Relaxed surfaces of HfTi4N4 (C2/m)

Miller indices refer to the conventional cell with roughly a = 10.1 Å, b = 3.0 Å, c = 7.4 Å, beta = 119.5°. A slab's termination, or an adsorbate's site, needn't be the most stable one. Unless it was free, the lattice is the bulk crystal's, which may come from another functional.

A (31-2) slab with H added as an adsorbate (1 H, 4 Hf, 16 N and 16 Ti atoms), relaxed in r2SCAN with the first 18 atoms held:
37
Lattice="6.7657 0 0 -0.0488 6.8125 0 0 0 21.6224" pbc="T T F"
N 2.075 0.746 6.242
N 6.032 2.106 6.26
N 0.689 4.74 6.261
N 4.633 6.076 6.269
Hf -0.026 6.8 6.346
Ti 2.628 5.558 6.432
Ti 4.063 1.206 6.472
Ti 1.278 2.747 6.461
Ti 5.469 4.139 6.455
Ti 2.045 0.699 8.424
N 5.373 4.13 8.423
N 4.012 1.365 8.487
Hf 6.081 2.042 8.512
N 1.372 2.744 8.472
Ti 0.665 4.81 8.515
Ti 4.673 6.161 8.522
N 6.71 6.782 8.454
Ti 3.339 3.337 8.578
Ti 1.356 2.817 10.54
Ti 0.031 0.006 10.605
Ti 4.025 1.347 10.597
N 3.32 3.419 10.648
Hf 5.376 4.123 10.609
N 0.681 4.799 10.635
N 6.076 2.033 10.698
Ti 2.649 5.466 10.693
N 4.702 6.197 10.672
H 1.358 2.759 12.64
Ti 0.632 4.966 12.645
Ti 2.062 0.613 12.674
Ti 5.98 2.024 12.663
Ti 3.421 3.418 12.658
Hf 4.671 6.176 12.776
N 0.053 0.092 12.859
N 4.009 1.42 12.857
N 5.432 4.062 12.868
N 2.624 5.416 12.872

A (31-2) slab with OH added as an adsorbate (1 H, 4 Hf, 16 N, 1 O and 16 Ti atoms), relaxed in r2SCAN with the first 18 atoms held:
38
Lattice="6.7657 0 0 -0.0488 6.8125 0 0 0 21.6224" pbc="T T F"
N 2.075 0.746 6.242
N 6.032 2.106 6.26
N 0.689 4.74 6.261
N 4.633 6.076 6.269
Hf -0.026 6.8 6.346
Ti 2.628 5.558 6.432
Ti 4.063 1.206 6.472
Ti 1.278 2.747 6.461
Ti 5.469 4.139 6.455
Ti 2.045 0.699 8.424
N 5.373 4.13 8.423
N 4.012 1.365 8.487
Hf 6.081 2.042 8.512
N 1.372 2.744 8.472
Ti 0.665 4.81 8.515
Ti 4.673 6.161 8.522
N 6.71 6.782 8.454
Ti 3.339 3.337 8.578
Ti 1.347 2.829 10.539
Ti 4.062 1.322 10.615
Hf 5.362 4.147 10.624
N 0.688 4.799 10.64
Ti 6.682 6.796 10.607
N 6.091 2.031 10.696
N 3.322 3.406 10.652
Ti 2.674 5.473 10.709
N 4.683 6.182 10.685
Ti 2.078 0.58 12.646
Ti 0.623 4.94 12.647
Ti 5.988 1.994 12.658
Ti 3.415 3.396 12.65
N 0.065 0.074 12.816
N 4 1.4 12.814
N 5.433 4.027 12.839
N 2.615 5.387 12.853
Hf 4.679 6.139 13.156
O 4.726 6.172 15.101
H 4.287 5.965 15.921

A (31-2) slab with OH added as an adsorbate (1 H, 4 Hf, 16 N, 1 O and 16 Ti atoms), relaxed in r2SCAN with the first 18 atoms held:
38
Lattice="6.7657 0 0 -0.0488 6.8125 0 0 0 21.6224" pbc="T T F"
N 2.075 0.746 6.242
N 6.032 2.106 6.26
N 0.689 4.74 6.261
N 4.633 6.076 6.269
Hf -0.026 6.8 6.346
Ti 2.628 5.558 6.432
Ti 4.063 1.206 6.472
Ti 1.278 2.747 6.461
Ti 5.469 4.139 6.455
Ti 2.045 0.699 8.424
N 5.373 4.13 8.423
N 4.012 1.365 8.487
Hf 6.081 2.042 8.512
N 1.372 2.744 8.472
Ti 0.665 4.81 8.515
Ti 4.673 6.161 8.522
N 6.71 6.782 8.454
Ti 3.339 3.337 8.578
Ti 1.363 2.85 10.51
Ti 0.087 0.017 10.607
Ti 3.972 1.32 10.607
Hf 5.386 4.11 10.62
N 0.685 4.803 10.633
N 6.078 2.015 10.698
N 3.333 3.405 10.661
Ti 2.659 5.452 10.712
N 4.729 6.195 10.672
Ti 6.092 2.029 12.663
Ti 3.396 3.36 12.688
Ti 0.678 4.944 12.656
Ti 2.07 0.634 12.766
Hf 4.683 6.161 12.766
N 0.072 0.038 12.853
N 4.08 1.416 12.858
N 5.422 4.043 12.864
N 2.633 5.428 12.905
O 1.457 2.594 13.733
H 1.494 2.568 14.701

A (31-2) slab (4 Hf, 16 N and 16 Ti atoms), relaxed in r2SCAN with the first 18 atoms held:
36
Lattice="6.7657 0 0 -0.0488 6.8125 0 0 0 21.6224" pbc="T T F"
N 2.075 0.746 6.242
N 6.032 2.106 6.26
N 0.689 4.74 6.261
N 4.633 6.076 6.269
Hf -0.026 6.8 6.346
Ti 2.628 5.558 6.432
Ti 4.063 1.206 6.472
Ti 1.278 2.747 6.461
Ti 5.469 4.139 6.455
Ti 2.045 0.699 8.424
N 5.373 4.13 8.423
N 4.012 1.365 8.487
Hf 6.081 2.042 8.512
N 1.372 2.744 8.472
Ti 0.665 4.81 8.515
Ti 4.673 6.161 8.522
N 6.71 6.782 8.454
Ti 3.339 3.337 8.578
Ti 1.353 2.827 10.544
Ti 0.02 0.001 10.602
Ti 4.027 1.353 10.608
Hf 5.377 4.12 10.61
N 0.681 4.798 10.636
N 6.086 2.032 10.7
N 3.32 3.418 10.652
Ti 2.648 5.462 10.7
N 4.7 6.194 10.67
Ti 2.065 0.602 12.693
Ti 5.99 2.023 12.667
Ti 3.417 3.415 12.664
Ti 0.628 4.956 12.653
Hf 4.671 6.176 12.777
N 0.059 0.089 12.855
N 4 1.421 12.862
N 5.427 4.058 12.862
N 2.618 5.414 12.879

A (31-2) slab (4 Hf, 16 N and 16 Ti atoms), relaxed in HSE06+D4 with the first 18 atoms held:
36
Lattice="6.7657 0 0 -0.0488 6.8125 0 0 0 21.6224" pbc="T T F"
N 2.075 0.746 6.242
N 6.032 2.106 6.26
N 0.689 4.74 6.261
N 4.633 6.076 6.269
Hf -0.026 6.8 6.346
Ti 2.628 5.558 6.432
Ti 4.063 1.206 6.472
Ti 1.278 2.747 6.461
Ti 5.469 4.139 6.455
Ti 2.045 0.699 8.424
N 5.373 4.13 8.423
N 4.012 1.365 8.487
Hf 6.081 2.042 8.512
N 1.372 2.744 8.472
Ti 0.665 4.81 8.515
Ti 4.673 6.161 8.522
N 6.71 6.782 8.454
Ti 3.339 3.337 8.578
Ti 1.356 2.859 10.509
Ti 4.051 1.352 10.565
N 3.323 3.417 10.623
Hf 5.377 4.123 10.577
N 0.683 4.799 10.594
N 4.701 6.194 10.63
Ti 6.714 6.788 10.56
N 6.097 2.03 10.681
Ti 2.65 5.476 10.671
Ti 2.084 0.585 12.601
Ti 5.979 2.011 12.615
Ti 3.426 3.42 12.602
Ti 0.632 4.973 12.588
Hf 4.67 6.172 12.732
N 0.074 0.086 12.777
N 4.004 1.42 12.796
N 5.434 4.043 12.82
N 2.618 5.409 12.828

A (31-2) slab with H added as an adsorbate (1 H, 4 Hf, 16 N and 16 Ti atoms), relaxed in HSE06+D4 with the first 18 atoms held:
37
Lattice="6.7657 0 0 -0.0488 6.8125 0 0 0 21.6224" pbc="T T F"
N 2.075 0.746 6.242
N 6.032 2.106 6.26
N 0.689 4.74 6.261
N 4.633 6.076 6.269
Hf -0.026 6.8 6.346
Ti 2.628 5.558 6.432
Ti 4.063 1.206 6.472
Ti 1.278 2.747 6.461
Ti 5.469 4.139 6.455
Ti 2.045 0.699 8.424
N 5.373 4.13 8.423
N 4.012 1.365 8.487
Hf 6.081 2.042 8.512
N 1.372 2.744 8.472
Ti 0.665 4.81 8.515
Ti 4.673 6.161 8.522
N 6.71 6.782 8.454
Ti 3.339 3.337 8.578
Ti 1.363 2.853 10.501
Ti 4.038 1.334 10.557
N 3.326 3.41 10.615
Hf 5.374 4.124 10.577
N 0.682 4.8 10.592
N 4.713 6.197 10.635
Ti -0.029 6.799 10.567
N 6.086 2.029 10.682
Ti 2.655 5.475 10.659
Ti 2.09 0.596 12.586
Ti 5.972 2.008 12.609
H 1.374 2.748 12.577
Ti 3.424 3.417 12.597
Ti 0.646 4.982 12.579
Hf 4.675 6.165 12.73
N 0.068 0.084 12.779
N 4.016 1.411 12.786
N 5.445 4.045 12.82
N 2.629 5.404 12.82

A (31-2) slab with OH added as an adsorbate (1 H, 4 Hf, 16 N, 1 O and 16 Ti atoms), relaxed in HSE06+D4 with the first 18 atoms held:
38
Lattice="6.7657 0 0 -0.0488 6.8125 0 0 0 21.6224" pbc="T T F"
N 2.075 0.746 6.242
N 6.032 2.106 6.26
N 0.689 4.74 6.261
N 4.633 6.076 6.269
Hf -0.026 6.8 6.346
Ti 2.628 5.558 6.432
Ti 4.063 1.206 6.472
Ti 1.278 2.747 6.461
Ti 5.469 4.139 6.455
Ti 2.045 0.699 8.424
N 5.373 4.13 8.423
N 4.012 1.365 8.487
Hf 6.081 2.042 8.512
N 1.372 2.744 8.472
Ti 0.665 4.81 8.515
Ti 4.673 6.161 8.522
N 6.71 6.782 8.454
Ti 3.339 3.337 8.578
Ti 1.349 2.857 10.506
Ti 4.083 1.318 10.568
N 3.324 3.406 10.625
Hf 5.361 4.152 10.587
N 0.691 4.8 10.602
Ti 6.67 6.776 10.57
N 6.098 2.031 10.679
Ti 2.674 5.493 10.67
N 4.685 6.185 10.655
Ti 2.096 0.562 12.55
Ti 5.971 1.988 12.604
Ti 3.421 3.406 12.588
Ti 0.616 4.955 12.585
N 0.079 0.076 12.741
N 3.996 1.405 12.748
N 5.437 4.016 12.792
N 2.611 5.384 12.789
Hf 4.679 6.14 13.084
O 4.728 6.174 15.026
H 4.357 5.993 15.88
